Relaxed point defects in HgCdSeS (R3m)

Each is one defect in a periodic cell, named by the atoms that it adds and removes. Nearby atoms may have rearranged, and its site needn't be the most stable one. Unless it was free, the lattice is the bulk crystal's, which may come from another functional.

One interstitial O atom (Cd12Hg12OS12Se12, charge -2), relaxed in r2SCAN:
49
Lattice="-8.5252 2.461 -6.9658 -2.1313 -8.6135 -6.9658 -10.6565 1.2305 6.9658" pbc="T T T"
Hg -10.64 -6.106 -13.715
S -10.632 -5.967 -11.211
Cd -10.639 -3.288 -10.508
Se -4.226 -7.451 -7.971
Se -6.435 -3.573 -7.954
Se -14.942 -3.662 -7.908
Se -10.678 -3.793 -7.827
Se -8.331 0.121 -7.842
Hg -10.599 -1.173 -7.455
Hg -4.402 -4.99 -7.052
Hg -17.096 -4.906 -6.962
Hg -12.848 -4.963 -6.921
Hg -8.495 -4.867 -6.886
Hg -6.324 -1.171 -6.731
S -18.992 -1.302 -4.572
S -4.449 -5.019 -4.526
S -10.569 -1.158 -4.543
S -17.085 -4.918 -4.384
S -12.774 -4.838 -4.355
S -8.582 -4.894 -4.32
S -14.857 -1.227 -4.342
S -12.82 2.432 -4.333
S -6.235 -1.265 -4.23
Cd -10.709 -6.209 -3.678
Cd -14.916 -6.065 -3.676
Cd -16.987 -2.473 -3.655
Cd -12.623 -2.351 -3.686
Cd -8.504 -2.37 -3.698
Cd -15.016 1.249 -3.669
Cd -10.596 1.242 -3.706
Cd -6.482 -6.183 -3.623
Cd -3.925 -2.628 -3.555
Cd -6.445 1.231 -3.613
O -2.105 -3.651 -2.883
Se -10.684 -6.15 -1.016
Se -12.852 -2.477 -1.025
Se -8.534 -2.387 -1.027
Se -10.615 1.238 -1.036
Se -14.927 1.259 -1.01
Se -4.388 -2.406 -0.868
Se -6.376 1.286 -0.93
Hg -10.678 -3.668 -0.114
Hg -12.775 0 -0.121
Hg -6.497 -3.66 0.069
Hg -8.512 0.039 0.072
Hg -4.264 0.025 0.06
S -12.772 0.226 2.386
S -8.656 -0.053 2.603
Cd -10.958 -1.386 3.389

One interstitial O atom (Cd12Hg12OS12Se12, charge +2), loosely relaxed in r2SCAN:
49
Lattice="-8.5252 2.461 -6.9658 -2.1313 -8.6135 -6.9658 -10.6565 1.2305 6.9658" pbc="T T T"
S -10.674 -6.07 -11.241
Cd -10.509 -3.593 -10.61
Se -7.154 -3.226 -8.188
Se -9.567 -3.61 -8.012
Se -8.58 0.287 -7.968
Se -4.359 -7.322 -7.871
Se -14.819 -3.683 -7.864
O -6.52 -4.543 -7.257
Hg -17.01 -4.933 -7.009
Hg -10.496 -1.255 -6.993
Hg -2.192 -8.37 -6.803
Hg -13.128 -5.227 -6.671
Hg -4.16 -4.985 -6.743
Hg -8.462 -5.793 -6.367
S -17.038 -4.878 -4.411
S -14.974 -1.196 -4.391
S -10.666 -1.224 -4.425
S -6.373 -1.165 -4.353
S -12.788 2.449 -4.366
S -12.754 -4.89 -4.261
S -4.203 -4.896 -4.234
S -8.48 -4.94 -4.117
Cd -17.165 -2.408 -3.932
Cd -12.83 -2.383 -3.696
Cd -8.52 -2.378 -3.7
Cd -10.667 1.225 -3.67
Cd -6.385 1.337 -3.671
Cd -4.243 -2.399 -3.623
Cd -14.936 1.248 -3.637
Cd -10.67 -6.192 -3.498
Cd -6.287 -6.215 -3.547
Cd -14.951 -6.076 -3.54
Se -4.195 -2.642 -0.965
Se -8.551 -2.504 -1.047
Se -12.99 -2.345 -1.021
Se -6.35 0.943 -1.026
Se -14.897 1.205 -0.976
Se -10.587 1.205 -0.985
Se -10.643 -6.128 -0.872
Hg -10.828 -3.589 -0.223
Hg -6.452 -3.646 0.022
Hg -4.17 -0.239 0.055
Hg -8.56 -0.145 0.076
Hg -12.753 0.047 0.092
Hg -17.15 0.48 0.148
S -10.683 -3.516 2.371
S -8.513 0.035 2.592
S -12.8 0.103 2.618
Cd -10.673 -1.146 3.304

One interstitial O atom (Cd12Hg12OS12Se12, charge +1, atomic moments summing to 0.7 μB), loosely relaxed in r2SCAN:
49
Lattice="-8.5252 2.461 -6.9658 -2.1313 -8.6135 -6.9658 -10.6565 1.2305 6.9658" pbc="T T T"
S -11.108 -5.921 -11.234
Cd -10.627 -3.432 -10.51
Se -14.899 -3.663 -7.963
Se -6.334 -3.705 -7.971
Se -8.536 -0.16 -7.977
Se -4.251 -7.395 -7.893
Se -10.667 -3.671 -7.891
Hg -16.983 -4.975 -6.982
Hg -8.485 -4.876 -7.034
Hg -12.828 -4.916 -6.94
Hg -10.763 -1.222 -6.895
O -7.745 1.941 -4.875
S -8.499 -4.894 -4.466
S -16.931 -4.904 -4.429
S -12.756 -4.929 -4.389
S -4.286 -4.909 -4.394
S -10.665 -1.269 -4.364
S -6.363 -1.322 -4.419
S -19.13 -1.246 -4.432
S -14.904 -1.215 -4.413
S -12.916 2.501 -4.427
Cd -10.595 -6.128 -3.722
Cd -17.005 -2.463 -3.657
Cd -12.818 -2.487 -3.651
Cd -4.221 -2.476 -3.651
Cd -15.018 1.234 -3.676
Cd -14.862 -6.152 -3.603
Cd -6.425 -6.13 -3.65
Cd -8.514 -2.478 -3.634
Cd -6.049 1.045 -3.64
Cd -10.987 1.102 -3.595
Se -10.527 -6.102 -1.038
Se -8.525 -2.487 -0.986
Se -12.797 -2.416 -0.99
Se -4.265 -2.424 -0.992
Se -14.907 1.218 -1.011
Se -10.663 1.253 -0.975
Se -6.44 1.274 -1.046
Hg -8.543 -0.044 -0.057
Hg -14.874 -3.69 0.025
Hg -10.719 -3.656 -0.018
Hg -6.385 -3.679 -0.004
Hg -17 -0.024 -0.001
Hg -12.785 0.028 0.042
Hg -4.343 0.025 -0.024
S -8.566 0.03 2.517
S -12.765 0.009 2.593
Cd -10.642 -1.257 3.279
Hg -10.528 1.141 6.242

One interstitial O atom (Cd12Hg12OS12Se12, charge +3, atomic moments summing to 0.7 μB), loosely relaxed in r2SCAN:
49
Lattice="-8.5252 2.461 -6.9658 -2.1313 -8.6135 -6.9658 -10.6565 1.2305 6.9658" pbc="T T T"
S -10.69 -6.083 -11.291
Cd -10.561 -3.629 -10.628
Se -7.449 -3.232 -8.289
Se -9.762 -3.66 -7.96
Se -4.406 -7.329 -7.881
Se -14.792 -3.693 -7.866
Se -8.505 0.191 -7.945
O -6.645 -4.245 -7.218
Hg -16.981 -4.997 -7.113
Hg -2.235 -8.406 -6.878
Hg -10.538 -1.127 -6.892
Hg -13.079 -5.201 -6.665
Hg -4.048 -5.035 -6.733
Hg -8.515 -5.851 -6.293
S -17.022 -4.924 -4.46
S -14.961 -1.207 -4.391
S -10.662 -1.231 -4.371
S -12.796 2.443 -4.355
S -4.222 -4.887 -4.251
Cd -17.139 -2.451 -4.276
S -6.368 -1.151 -4.301
S -12.722 -4.898 -4.248
S -8.481 -4.942 -4.086
Cd -12.833 -2.412 -3.69
Cd -8.515 -2.389 -3.678
Cd -4.219 -2.392 -3.656
Cd -14.951 1.24 -3.66
Cd -10.67 1.232 -3.659
Cd -6.401 1.381 -3.672
Cd -14.921 -6.067 -3.554
Cd -6.29 -6.224 -3.547
Cd -10.667 -6.201 -3.436
Se -4.196 -2.634 -0.994
Se -8.532 -2.508 -1.019
Se -12.974 -2.303 -1.011
Se -6.339 0.973 -1.026
Se -14.824 1.13 -0.996
Se -10.549 1.23 -0.983
Se -10.635 -6.145 -0.818
Hg -10.831 -3.576 -0.27
Hg -6.423 -3.667 0.013
Hg -4.215 -0.272 0.087
Hg -8.557 -0.145 0.072
Hg -12.647 0.063 0.163
Hg -17.023 0.628 0.256
S -10.695 -3.553 2.394
S -8.498 0.051 2.594
S -12.749 0.091 2.666
Cd -10.621 -1.174 3.305
